Relaxed crystal structures

Pd2V8O15 (C2/c), relaxed in r2SCAN:
{"group": "C2/c", "cell": {"a": 9.844, "b": 4.999, "c": 20.877, "beta": 93.59}, "sites": [["Pd", "8f", 0.1561, 0.2434, 0.128], ["V", "8f", 0.039, 0.2559, 0.9705], ["V", "8f", 0.0661, 0.2571, 0.8294], ["V", "8f", 0.1377, 0.2513, 0.2685], ["V", "8f", 0.238, 0.2468, 0.5719], ["O", "4e", 0, 0.9474, 0.25], ["O", "8f", 0.0248, 0.4219, 0.1932], ["O", "8f", 0.0634, 0.1433, 0.6112], ["O", "8f", 0.1033, 0.4527, 0.0411], ["O", "8f", 0.1325, 0.0827, 0.4877], ["O", "8f", 0.1532, 0.4292, 0.9123], ["O", "8f", 0.1802, 0.0875, 0.3469], ["O", "8f", 0.2225, 0.4099, 0.7804]]}

Ni2Nb8O15 (C2/c), relaxed in r2SCAN:
{"group": "C2/c", "cell": {"a": 10.23, "b": 5.228, "c": 21.119, "beta": 94.76}, "sites": [["Ni", "8f", 0.1718, 0.2225, 0.129], ["Nb", "8f", 0.0197, 0.2912, 0.9709], ["Nb", "8f", 0.0508, 0.2668, 0.8247], ["Nb", "8f", 0.1252, 0.3075, 0.2723], ["Nb", "8f", 0.2488, 0.25, 0.5641], ["O", "4e", 0, 0.9663, 0.25], ["O", "8f", 0.0523, 0.3922, 0.1807], ["O", "8f", 0.0891, 0.1311, 0.617], ["O", "8f", 0.1226, 0.4248, 0.055], ["O", "8f", 0.1268, 0.0531, 0.4904], ["O", "8f", 0.1564, 0.4091, 0.9068], ["O", "8f", 0.1675, 0.0795, 0.349], ["O", "8f", 0.2252, 0.36, 0.7816]]}

Pt2V8O15 (C2/c), relaxed in r2SCAN:
{"group": "C2/c", "cell": {"a": 9.49, "b": 5.247, "c": 21.11, "beta": 88.62}, "sites": [["Pt", "8f", 0.1619, 0.3396, 0.1286], ["V", "8f", 0.052, 0.2462, 0.9726], ["V", "8f", 0.0589, 0.0891, 0.8245], ["V", "8f", 0.1343, 0.4, 0.272], ["V", "8f", 0.2263, 0.2239, 0.5714], ["O", "4e", 0, 1.0837, 0.25], ["O", "8f", 0.0415, 0.5563, 0.1934], ["O", "8f", 0.0344, 0.1105, 0.6027], ["O", "8f", 0.0851, 0.4699, 0.0473], ["O", "8f", 0.132, 0.1057, 0.4875], ["O", "8f", 0.2096, 0.3764, 0.9268], ["O", "8f", 0.1639, 0.2299, 0.3464], ["O", "8f", 0.2275, 0.2603, 0.7915]]}

Pt2V8O15 (C2/c), relaxed in r2SCAN+U:
{"group": "C2/c", "cell": {"a": 9.56, "b": 5.274, "c": 21.105, "beta": 88.89}, "sites": [["Pt", "8f", 0.1615, 0.3393, 0.1285], ["V", "8f", 0.0533, 0.2461, 0.9728], ["V", "8f", 0.0606, 0.0961, 0.8247], ["V", "8f", 0.1346, 0.3962, 0.2711], ["V", "8f", 0.2264, 0.225, 0.5711], ["O", "4e", 0, 0.0744, 0.25], ["O", "8f", 0.0398, 0.5538, 0.193], ["O", "8f", 0.0332, 0.1045, 0.605], ["O", "8f", 0.0854, 0.4728, 0.0479], ["O", "8f", 0.1302, 0.1072, 0.4886], ["O", "8f", 0.2103, 0.3757, 0.9258], ["O", "8f", 0.1619, 0.2197, 0.3453], ["O", "8f", 0.2271, 0.2621, 0.7919]]}

Ni2Ta8O15 (C2/c), relaxed in r2SCAN:
{"group": "C2/c", "cell": {"a": 10.545, "b": 5.172, "c": 20.82, "beta": 100.94}, "sites": [["Ni", "8f", 0.0864, 0.1662, 0.1031], ["Ta", "8f", 0.0276, 0.2237, 0.9738], ["Ta", "8f", 0.0912, 0.3111, 0.8326], ["Ta", "8f", 0.1425, 0.2533, 0.2733], ["Ta", "8f", 0.2286, 0.215, 0.5785], ["O", "4e", 0, 0.9139, 0.25], ["O", "8f", 0.0243, 0.3608, 0.1875], ["O", "8f", 0.0648, 0.1755, 0.6275], ["O", "8f", 0.1053, 0.4584, 0.0498], ["O", "8f", 0.1444, 0.1142, 0.4791], ["O", "8f", 0.1558, 0.4048, 0.9256], ["O", "8f", 0.1924, 0.0266, 0.3513], ["O", "8f", 0.2157, 0.3843, 0.7658]]}

Mg2V8O15 (C2/c), relaxed in r2SCAN:
{"group": "C2/c", "cell": {"a": 9.679, "b": 4.977, "c": 20.593, "beta": 94.44}, "sites": [["Mg", "8f", 0.1545, 0.2489, 0.1295], ["V", "8f", 0.038, 0.2598, 0.9696], ["V", "8f", 0.0622, 0.2479, 0.8302], ["V", "8f", 0.1387, 0.2688, 0.2716], ["V", "8f", 0.2404, 0.2508, 0.5694], ["O", "4e", 0, 0.9489, 0.25], ["O", "8f", 0.0311, 0.4159, 0.1903], ["O", "8f", 0.0699, 0.1122, 0.6115], ["O", "8f", 0.1032, 0.446, 0.0473], ["O", "8f", 0.1294, 0.0896, 0.4872], ["O", "8f", 0.1652, 0.4123, 0.9121], ["O", "8f", 0.1922, 0.0689, 0.351], ["O", "8f", 0.2286, 0.3946, 0.7855]]}

Ni4V6O15 (C2/c), relaxed in r2SCAN:
{"group": "C2/c", "cell": {"a": 9.656, "b": 4.926, "c": 20.381, "beta": 94.12}, "sites": [["Ni", "8f", 0.1589, 0.2373, 0.1288], ["V", "8f", 0.0439, 0.2452, 0.9716], ["V", "8f", 0.0646, 0.2589, 0.8314], ["V", "8f", 0.1403, 0.2384, 0.2719], ["Ni", "8f", 0.2388, 0.2558, 0.5693], ["O", "4e", 0, 0.9308, 0.25], ["O", "8f", 0.0262, 0.4079, 0.1891], ["O", "8f", 0.06, 0.1125, 0.6111], ["O", "8f", 0.0963, 0.43, 0.045], ["O", "8f", 0.1256, 0.0876, 0.4878], ["O", "8f", 0.1655, 0.4016, 0.9123], ["O", "8f", 0.1952, 0.059, 0.3483], ["O", "8f", 0.2321, 0.4113, 0.7864]]}
